Relaxed structures: In0.3125Ga0.6875As/In0.1875Al0.8125As on GaAs(001)

Each layer is strained to the substrate's lattice, and an alloy is one quasirandom cell.

A superlattice of the two layers (Al20As48Ga15In13), relaxed in r2SCAN:
96
Lattice="7.9917 0 0 0 7.9917 0 0 0 35.2505" pbc="T T T"
In 0.03 4.011 0.747
In 0.036 7.975 0.733
In 3.962 7.98 0.737
Ga 3.962 4.016 0.791
As 5.91 4.083 2.233
As 5.997 7.904 2.304
As 1.997 0.009 2.428
As 2.074 3.992 2.357
Ga 5.981 5.977 3.747
Ga 2.011 2.014 3.822
In 5.984 2.016 3.781
Ga 2.008 5.983 3.796
As 4.019 5.991 5.199
As 7.966 5.979 5.185
As 0.08 2.007 5.309
As 3.917 1.999 5.323
Ga 4.002 4.032 6.66
Ga 7.985 4.03 6.664
Ga 4.001 7.954 6.658
Ga 7.984 7.953 6.662
As 2 4.097 8.029
As 2.009 7.89 8.043
As 5.978 0 8.11
As 5.99 3.998 8.095
In 2.018 2.007 9.545
Ga 5.973 2.011 9.542
Ga 2.014 5.983 9.527
Ga 5.979 5.985 9.533
As 0.014 5.995 10.89
As 7.893 1.988 11.01
As 3.983 5.924 10.971
As 4.091 2.083 11.095
Ga 3.999 4.044 12.535
In 0.009 4.032 12.571
In 0.009 7.945 12.588
In 3.997 7.958 12.588
As 2.114 4 14.1
As 5.887 4.114 14.05
As 2.003 0.005 14.244
As 5.999 7.873 14.198
Ga 2.043 2.043 15.591
In 5.968 2.041 15.591
Ga 5.959 5.946 15.634
Ga 2.033 5.957 15.587
As 0.012 5.867 16.977
As 0.105 2.119 17.052
As 3.982 5.982 17.08
As 3.907 2.001 17.154
Al 3.976 4.008 18.526
In 0.025 7.97 18.508
Al 3.975 7.973 18.511
Al 0.028 4.012 18.555
As 5.977 3.998 19.937
As 2.023 4.017 19.988
As 5.886 7.99 20.004
As 2.112 7.976 20.053
Al 2.051 2.013 21.405
Al 5.944 2.011 21.387
Al 2.051 5.983 21.439
Al 5.942 5.98 21.391
As 7.988 1.998 22.696
As 7.981 5.994 22.709
As 4.002 2.006 22.902
As 4.009 5.985 22.916
Al 4.001 0.003 24.34
In 7.988 0.003 24.338
Al 4 3.993 24.336
In 7.988 3.992 24.34
As 2.097 0 25.866
As 5.895 0.001 25.872
As 2.107 3.995 25.853
As 5.885 3.994 25.859
Al 2.043 2.005 27.264
Al 5.948 2.006 27.265
Al 2.043 5.985 27.265
Al 5.948 5.985 27.266
As 7.989 2.078 28.6
As 7.99 5.913 28.604
As 3.998 1.992 28.74
As 3.996 5.999 28.745
Al 3.998 3.992 30.144
Al 7.985 3.993 30.104
Al 3.998 0.003 30.162
In 7.984 0.003 30.168
As 1.988 3.987 31.532
As 5.999 3.993 31.553
As 2.109 0.009 31.677
As 5.876 0.003 31.698
Al 2.028 2.042 33.026
Al 5.957 2.041 33.043
Al 2.025 5.951 32.989
Al 5.955 5.951 33.034
As 0.016 5.987 34.335
As 0.004 2.003 34.369
As 3.984 2.121 34.499
As 3.964 5.876 34.465
